Relaxed structures from a DFT study of interstitial C at the 90° Shockley partial in Si (Fd-3m)

They can include metastable forms and reference structures, such as a clean host or a free molecule. Learned potentials proposed many of the starting structures, and made any amorphous part.

The defect in the dipole's cell (CSi576, charge -1, net moment 1 μB), relaxed in r2SCAN:
577
Lattice="18.8433 -18.9121 -0.0004 21.0148 18.9121 -0.0003 0 0 15.3992" pbc="T T T"
Si 16.45 -12.992 0.037
Si 23.083 -12.993 0.044
Si 18.665 -12.205 0.035
Si 25.255 -12.16 0.041
Si 11.928 -9.845 0.029
Si 18.633 -9.845 -0.001
Si 7.474 -6.656 0.046
Si 9.704 -5.786 0.044
Si 32.945 6.67 0.042
Si 26.255 9.058 0.008
Si 28.495 9.857 0.029
Si 21.75 12.21 0.024
Si 17.326 13.013 0.013
Si 23.967 12.995 0.04
Si 17.216 15.367 0.046
Si 21.009 -16.152 0.087
Si 16.545 -15.354 0.071
Si 9.695 -3.37 0.065
Si 31.745 -2.832 0.063
Si 5.064 -2.749 0.096
Si 37.87 -0.392 0.112
Si 35.569 0.387 0.11
Si 35.344 2.759 0.073
Si 8.649 2.898 0.129
Si 30.717 3.399 0.068
Si 4.341 3.567 0.095
Si 30.71 5.806 0.05
Si 23.868 15.356 0.073
Si 19.396 16.168 0.06
Si 4.742 -0.393 0.243
Si 2.487 0.403 0.159
Si 9.094 0.62 0.529
Si 31.27 -0.572 0.571
Si 11.361 0.63 1.427
Si 29.042 -0.61 1.568
Si 15.743 -0.394 1.71
Si 26.423 -3.591 1.843
Si 13.146 -3.47 1.829
Si 28.635 -2.903 1.829
Si 15.446 -2.739 1.831
Si 22.402 -0.385 1.816
Si 18.005 0.394 1.788
Si 24.658 0.403 1.798
Si 18.288 2.743 1.83
Si 11.777 2.912 1.788
Si 13.992 3.598 1.81
Si 14.054 5.936 1.848
Si 15.294 -9.835 1.926
Si 21.946 -9.845 1.923
Si 28.52 -9.796 1.875
Si 17.525 -9.052 1.919
Si 24.141 -9.039 1.918
Si 30.734 -6.784 1.871
Si 17.557 -6.69 1.883
Si 24.16 -6.696 1.885
Si 32.911 -5.968 1.926
Si 13.083 -5.85 1.881
Si 19.789 -5.9 1.882
Si 26.365 -5.928 1.866
Si 19.896 -3.54 1.85
Si 22.131 -2.737 1.852
Si 24.973 2.751 1.861
Si 20.525 3.548 1.854
Si 27.274 3.493 1.88
Si 20.633 5.908 1.878
Si 27.337 5.87 1.911
Si 16.257 6.712 1.859
Si 22.868 6.697 1.896
Si 9.687 6.8 1.866
Si 16.275 9.06 1.882
Si 22.899 9.061 1.92
Si 11.903 9.812 1.872
Si 25.131 9.844 1.938
Si 18.474 9.857 1.905
Si 18.433 12.212 1.931
Si 20.632 13.005 1.947
Si 17.696 -16.141 1.995
Si 19.893 -15.35 2.003
Si 13.093 -13.01 1.969
Si 19.787 -12.994 1.964
Si 15.319 -12.205 1.958
Si 21.984 -12.199 1.962
Si 10.813 -9.019 1.956
Si 10.825 -6.616 1.959
Si 6.317 -5.886 1.975
Si 32.846 -3.635 1.957
Si 6.243 -3.514 2.009
Si 34.98 -2.752 1.99
Si 8.464 -2.648 2.024
Si 39.004 0.408 2.018
Si 31.96 2.673 2.016
Si 5.44 2.769 2.03
Si 34.182 3.531 1.995
Si 7.568 3.661 2.04
Si 7.509 5.992 1.972
Si 29.594 6.643 1.963
Si 29.607 9.043 1.96
Si 25.105 12.216 1.962
Si 20.525 15.362 1.977
Si 22.725 16.151 1.998
Si 1.402 -0.4 2.059
Si 34.623 -0.401 2.128
Si 5.81 0.422 2.193
Si 8.088 -0.311 2.385
Si 32.352 0.339 2.365
Si 12.37 -0.302 3.425
Si 28.088 0.304 3.592
Si 14.663 0.407 3.604
Si 12.021 -2.644 3.744
Si 19.092 -0.398 3.722
Si 25.781 -0.394 3.685
Si 14.997 2.75 3.727
Si 10.773 3.759 3.739
Si 18.642 -9.836 3.848
Si 25.227 -9.823 3.846
Si 14.17 -9.042 3.847
Si 20.856 -9.044 3.844
Si 27.423 -9.046 3.803
Si 14.197 -6.662 3.81
Si 20.887 -6.686 3.81
Si 27.425 -6.726 3.793
Si 29.644 -6.046 3.789
Si 16.452 -5.898 3.803
Si 23.101 -5.883 3.806
Si 29.65 -3.741 3.769
Si 16.551 -3.535 3.762
Si 23.207 -3.526 3.778
Si 18.812 -2.748 3.771
Si 25.43 -2.737 3.765
Si 21.355 0.405 3.753
Si 28.411 2.66 3.79
Si 21.616 2.758 3.778
Si 17.22 3.541 3.752
Si 23.881 3.54 3.796
Si 17.324 5.897 3.78
Si 23.975 5.905 3.82
Si 10.78 6.064 3.779
Si 12.998 6.744 3.778
Si 19.539 6.7 3.802
Si 26.231 6.67 3.843
Si 13 9.065 3.798
Si 19.57 9.059 3.827
Si 15.199 9.836 3.817
Si 21.785 9.851 3.844
Si 15.168 12.17 3.843
Si 21.009 -16.151 3.935
Si 16.569 -15.34 3.916
Si 16.465 -12.981 3.885
Si 23.084 -12.991 3.893
Si 18.678 -12.196 3.884
Si 25.257 -12.157 3.89
Si 11.931 -9.842 3.878
Si 7.47 -6.65 3.899
Si 9.702 -5.784 3.895
Si 9.691 -3.369 3.916
Si 31.789 -2.888 3.908
Si 5.065 -2.748 3.944
Si 35.377 2.769 3.92
Si 30.74 3.4 3.908
Si 4.341 3.568 3.944
Si 30.722 5.811 3.893
Si 32.955 6.673 3.891
Si 26.255 9.054 3.864
Si 28.491 9.865 3.884
Si 21.751 12.212 3.87
Si 17.343 13 3.864
Si 23.966 12.999 3.888
Si 17.246 15.351 3.9
Si 23.868 15.359 3.92
Si 19.423 16.161 3.912
Si 37.998 -0.388 3.968
Si 2.481 0.403 3.998
Si 35.769 0.419 3.982
Si 8.647 2.898 3.978
Si 4.737 -0.392 4.086
Si 31.366 -0.61 4.31
Si 9.087 0.619 4.381
Si 11.355 0.629 5.279
Si 29.171 -0.601 5.452
Si 15.741 -0.393 5.553
Si 18.002 0.399 5.626
Si 11.775 2.91 5.638
Si 28.52 -9.796 5.725
Si 30.734 -6.776 5.726
Si 17.562 -6.685 5.732
Si 24.171 -6.686 5.735
Si 19.795 -5.895 5.73
Si 26.377 -5.911 5.716
Si 13.083 -5.85 5.73
Si 26.449 -3.57 5.695
Si 13.145 -3.47 5.677
Si 19.905 -3.536 5.697
Si 28.67 -2.883 5.683
Si 15.446 -2.738 5.679
Si 22.143 -2.732 5.701
Si 22.466 -0.387 5.669
Si 24.758 0.387 5.664
Si 18.286 2.748 5.677
Si 24.997 2.74 5.715
Si 27.302 3.455 5.739
Si 13.989 3.597 5.659
Si 20.524 3.551 5.699
Si 14.053 5.935 5.697
Si 20.631 5.91 5.726
Si 16.262 6.696 5.709
Si 22.865 6.699 5.743
Si 9.686 6.8 5.716
Si 16.286 9.036 5.733
Si 11.902 9.817 5.723
Si 17.705 -16.135 5.849
Si 13.108 -13 5.817
Si 19.793 -12.988 5.815
Si 15.332 -12.196 5.806
Si 21.989 -12.193 5.813
Si 15.301 -9.828 5.776
Si 21.952 -9.839 5.773
Si 10.814 -9.019 5.805
Si 17.531 -9.047 5.768
Si 24.147 -9.031 5.767
Si 10.825 -6.616 5.808
Si 32.924 -5.99 5.775
Si 6.313 -5.883 5.828
Si 32.868 -3.663 5.812
Si 35 -2.764 5.83
Si 31.996 2.681 5.837
Si 34.207 3.544 5.838
Si 27.351 5.846 5.764
Si 7.508 5.992 5.821
Si 29.601 6.64 5.809
Si 29.609 9.041 5.807
Si 22.896 9.064 5.769
Si 25.128 9.848 5.787
Si 18.479 9.851 5.756
Si 18.444 12.204 5.784
Si 25.102 12.22 5.812
Si 20.641 13.001 5.8
Si 20.54 15.357 5.833
Si 19.9 -15.344 5.855
Si 6.239 -3.511 5.862
Si 8.461 -2.647 5.876
Si 1.437 -0.397 5.925
Si 34.752 -0.401 5.917
Si 39.061 0.419 5.894
Si 5.436 2.769 5.881
Si 7.566 3.66 5.89
Si 22.735 16.152 5.852
Si 5.795 0.42 6.046
Si 32.528 0.36 6.013
Si 8.077 -0.31 6.237
Si 12.371 -0.303 7.274
Si 14.665 0.407 7.451
Si 27.429 -6.719 7.644
Si 29.646 -6.023 7.645
Si 29.655 -3.71 7.64
Si 16.551 -3.535 7.609
Si 23.213 -3.524 7.626
Si 18.812 -2.748 7.615
Si 25.437 -2.73 7.618
Si 12.021 -2.644 7.593
Si 19.086 -0.397 7.553
Si 25.88 -0.399 7.583
Si 28.29 0.262 7.557
Si 21.344 0.406 7.571
Si 14.997 2.751 7.576
Si 21.616 2.758 7.62
Si 17.22 3.542 7.604
Si 23.881 3.541 7.635
Si 10.772 3.757 7.588
Si 17.323 5.899 7.638
Si 10.779 6.062 7.628
Si 12.997 6.741 7.627
Si 13 9.061 7.645
Si 16.466 -12.98 7.737
Si 23.085 -12.99 7.745
Si 18.679 -12.195 7.734
Si 25.257 -12.156 7.74
Si 11.935 -9.84 7.727
Si 18.643 -9.835 7.698
Si 25.228 -9.821 7.696
Si 14.173 -9.04 7.696
Si 20.856 -9.044 7.693
Si 27.425 -9.041 7.652
Si 7.471 -6.654 7.748
Si 14.198 -6.661 7.659
Si 20.888 -6.685 7.658
Si 16.453 -5.897 7.651
Si 23.103 -5.882 7.656
Si 9.702 -5.785 7.745
Si 31.805 -2.866 7.729
Si 28.453 2.643 7.664
Si 30.761 3.404 7.739
Si 30.734 5.811 7.732
Si 23.975 5.906 7.664
Si 19.539 6.7 7.654
Si 26.231 6.67 7.682
Si 32.963 6.677 7.738
Si 19.569 9.059 7.682
Si 26.256 9.053 7.707
Si 15.207 9.812 7.661
Si 21.785 9.851 7.697
Si 28.493 9.86 7.733
Si 15.183 12.135 7.681
Si 21.75 12.212 7.727
Si 17.348 12.994 7.712
Si 23.965 12.999 7.742
Si 17.255 15.346 7.747
Si 21.007 -16.15 7.791
Si 16.568 -15.339 7.77
Si 9.691 -3.369 7.765
Si 5.063 -2.747 7.8
Si 38.011 -0.386 7.819
Si 35.788 0.42 7.833
Si 35.376 2.77 7.774
Si 8.645 2.897 7.828
Si 4.34 3.569 7.797
Si 23.866 15.36 7.778
Si 19.429 16.16 7.761
Si 31.515 -0.545 7.869
Si 2.478 0.404 7.876
Si 4.735 -0.391 7.952
Si 9.086 0.618 8.23
Si 11.356 0.629 9.127
Si 15.744 -0.394 9.4
Si 26.404 -3.604 9.549
Si 13.146 -3.471 9.526
Si 19.899 -3.539 9.543
Si 15.447 -2.739 9.527
Si 22.135 -2.736 9.545
Si 22.415 -0.387 9.493
Si 18.007 0.396 9.47
Si 24.679 0.394 9.463
Si 18.288 2.745 9.526
Si 11.775 2.91 9.487
Si 20.525 3.549 9.545
Si 13.99 3.597 9.509
Si 14.053 5.936 9.547
Si 15.299 -9.828 9.626
Si 21.943 -9.849 9.623
Si 28.518 -9.8 9.572
Si 17.529 -9.048 9.618
Si 24.137 -9.045 9.617
Si 30.732 -6.783 9.572
Si 17.56 -6.686 9.581
Si 24.154 -6.704 9.586
Si 32.934 -6.03 9.6
Si 13.083 -5.851 9.579
Si 19.792 -5.898 9.578
Si 26.356 -5.937 9.569
Si 32.881 -3.719 9.605
Si 28.611 -2.934 9.568
Si 29.127 -0.661 9.619
Si 24.985 2.741 9.556
Si 27.29 3.469 9.576
Si 20.632 5.909 9.575
Si 27.346 5.852 9.602
Si 16.258 6.707 9.568
Si 22.867 6.698 9.59
Si 9.685 6.797 9.565
Si 16.278 9.051 9.599
Si 22.897 9.062 9.619
Si 11.9 9.812 9.57
Si 25.13 9.846 9.634
Si 18.475 9.855 9.611
Si 18.436 12.209 9.643
Si 17.692 -16.142 9.707
Si 19.889 -15.351 9.709
Si 13.107 -12.997 9.668
Si 19.785 -12.995 9.667
Si 15.33 -12.196 9.657
Si 21.982 -12.202 9.664
Si 10.814 -9.023 9.654
Si 10.825 -6.618 9.657
Si 6.315 -5.886 9.678
Si 6.241 -3.513 9.713
Si 34.991 -2.774 9.667
Si 8.462 -2.648 9.726
Si 34.735 -0.41 9.743
Si 32.542 0.396 9.698
Si 31.987 2.697 9.674
Si 5.437 2.768 9.733
Si 34.201 3.549 9.694
Si 7.566 3.659 9.741
Si 7.507 5.991 9.671
Si 29.604 6.624 9.655
Si 29.611 9.03 9.655
Si 25.104 12.218 9.662
Si 20.634 13.005 9.656
Si 20.528 15.362 9.692
Si 22.726 16.153 9.709
Si 1.404 -0.399 9.796
Si 39.007 0.408 9.781
Si 5.803 0.421 9.901
Si 8.084 -0.31 10.09
Si 31.086 -0.698 11.099
Si 12.375 -0.303 11.122
Si 14.669 0.407 11.3
Si 12.023 -2.644 11.443
Si 19.079 -0.399 11.404
Si 25.63 -0.412 11.424
Si 27.868 0.3 11.38
Si 21.333 0.407 11.421
Si 14.998 2.75 11.425
Si 10.774 3.76 11.438
Si 18.634 -9.845 11.549
Si 25.219 -9.833 11.547
Si 20.847 -9.054 11.544
Si 27.414 -9.061 11.502
Si 14.167 -9.046 11.547
Si 14.196 -6.666 11.509
Si 20.874 -6.697 11.509
Si 27.41 -6.745 11.493
Si 29.628 -6.075 11.502
Si 16.45 -5.9 11.501
Si 23.085 -5.898 11.507
Si 29.619 -3.778 11.493
Si 16.549 -3.537 11.459
Si 23.18 -3.544 11.48
Si 31.752 -2.916 11.451
Si 18.81 -2.75 11.464
Si 25.393 -2.763 11.474
Si 28.376 2.632 11.508
Si 21.611 2.758 11.469
Si 17.222 3.54 11.453
Si 23.875 3.542 11.48
Si 17.325 5.897 11.488
Si 23.975 5.906 11.512
Si 10.78 6.065 11.478
Si 12.999 6.743 11.476
Si 19.54 6.699 11.503
Si 26.23 6.672 11.528
Si 12.999 9.063 11.495
Si 19.569 9.058 11.533
Si 15.193 9.846 11.528
Si 21.785 9.851 11.546
Si 21.004 -16.154 11.642
Si 16.545 -15.353 11.623
Si 16.452 -12.991 11.589
Si 23.08 -12.996 11.595
Si 18.667 -12.205 11.586
Si 25.252 -12.164 11.591
Si 11.928 -9.85 11.577
Si 7.474 -6.657 11.597
Si 9.704 -5.786 11.594
Si 9.694 -3.37 11.615
Si 5.063 -2.748 11.65
Si 35.346 2.758 11.635
Si 30.725 3.34 11.602
Si 4.337 3.564 11.647
Si 30.719 5.769 11.582
Si 32.946 6.663 11.588
Si 26.256 9.054 11.555
Si 28.495 9.856 11.58
Si 15.155 12.183 11.561
Si 21.749 12.212 11.577
Si 17.332 13.008 11.569
Si 23.965 12.998 11.591
Si 17.226 15.361 11.606
Si 23.866 15.358 11.628
Si 19.405 16.166 11.62
Si 37.907 -0.391 11.706
Si 2.477 0.401 11.726
Si 35.627 0.391 11.746
Si 8.649 2.898 11.678
Si 4.736 -0.393 11.801
Si 9.094 0.62 12.08
C 30.672 -0.209 12.785
Si 11.363 0.63 12.977
Si 28.952 -0.568 13.243
Si 15.744 -0.394 13.252
Si 18.006 0.395 13.324
Si 11.778 2.912 13.337
Si 28.518 -9.798 13.424
Si 30.729 -6.794 13.426
Si 17.555 -6.691 13.432
Si 24.149 -6.708 13.436
Si 13.083 -5.852 13.429
Si 19.785 -5.903 13.43
Si 26.351 -5.942 13.417
Si 26.411 -3.611 13.397
Si 13.147 -3.472 13.377
Si 19.889 -3.544 13.398
Si 28.609 -2.892 13.396
Si 15.448 -2.74 13.378
Si 22.119 -2.74 13.401
Si 22.364 -0.387 13.367
Si 24.602 0.406 13.355
Si 18.287 2.744 13.376
Si 24.962 2.748 13.412
Si 20.524 3.548 13.396
Si 27.265 3.487 13.425
Si 13.993 3.597 13.359
Si 14.054 5.936 13.397
Si 20.633 5.908 13.425
Si 16.259 6.706 13.416
Si 22.867 6.698 13.439
Si 9.686 6.799 13.416
Si 16.277 9.051 13.445
Si 11.904 9.805 13.424
Si 13.09 -13.004 13.519
Si 19.782 -12.998 13.516
Si 15.316 -12.202 13.507
Si 21.979 -12.204 13.514
Si 21.939 -9.852 13.474
Si 15.294 -9.834 13.476
Si 17.524 -9.053 13.469
Si 10.813 -9.025 13.503
Si 24.134 -9.048 13.468
Si 10.825 -6.62 13.507
Si 6.317 -5.887 13.526
Si 32.878 -5.909 13.462
Si 32.794 -3.55 13.471
Si 34.952 -2.737 13.526
Si 27.336 5.864 13.456
Si 7.508 5.991 13.521
Si 29.6 6.62 13.501
Si 29.61 9.027 13.503
Si 22.898 9.061 13.468
Si 25.13 9.845 13.483
Si 18.474 9.857 13.459
Si 18.432 12.213 13.489
Si 25.105 12.216 13.511
Si 20.632 13.004 13.504
Si 20.522 15.361 13.538
Si 17.688 -16.144 13.553
Si 19.886 -15.353 13.557
Si 6.244 -3.515 13.561
Si 8.465 -2.648 13.575
Si 1.397 -0.402 13.637
Si 34.393 -0.422 13.617
Si 38.997 0.406 13.616
Si 31.948 2.695 13.574
Si 5.44 2.768 13.581
Si 34.175 3.542 13.551
Si 7.568 3.66 13.59
Si 22.722 16.15 13.557
Si 5.81 0.421 13.746
Si 8.088 -0.311 13.936
Si 31.992 0.344 13.886
Si 12.377 -0.303 14.974
Si 27.941 0.327 15.169
Si 14.672 0.407 15.153
Si 27.42 -6.731 15.343
Si 29.639 -6.049 15.34
Si 29.631 -3.744 15.317
Si 16.547 -3.538 15.312
Si 23.186 -3.539 15.328
Si 18.806 -2.752 15.32
Si 25.404 -2.756 15.314
Si 12.024 -2.644 15.293
Si 19.067 -0.4 15.268
Si 25.684 -0.407 15.251
Si 21.313 0.41 15.296
Si 15 2.751 15.277
Si 21.605 2.76 15.325
Si 17.223 3.539 15.304
Si 23.867 3.549 15.339
Si 10.775 3.76 15.288
Si 17.325 5.896 15.336
Si 10.781 6.064 15.328
Si 13 6.74 15.328
Si 13.001 9.059 15.347
Si 25.224 -9.827 15.396
Si 20.847 -9.053 15.394
Si 27.42 -9.05 15.353
Si 14.167 -9.045 15.397
Si 14.195 -6.665 15.36
Si 20.876 -6.695 15.36
Si 16.449 -5.901 15.352
Si 23.088 -5.894 15.356
Si 28.38 2.667 15.351
Si 23.971 5.911 15.366
Si 19.541 6.698 15.353
Si 26.226 6.678 15.383
Si 19.57 9.058 15.38
Si 21.786 9.849 15.396
Si 15.188 9.861 15.361
Si 15.144 12.204 15.378
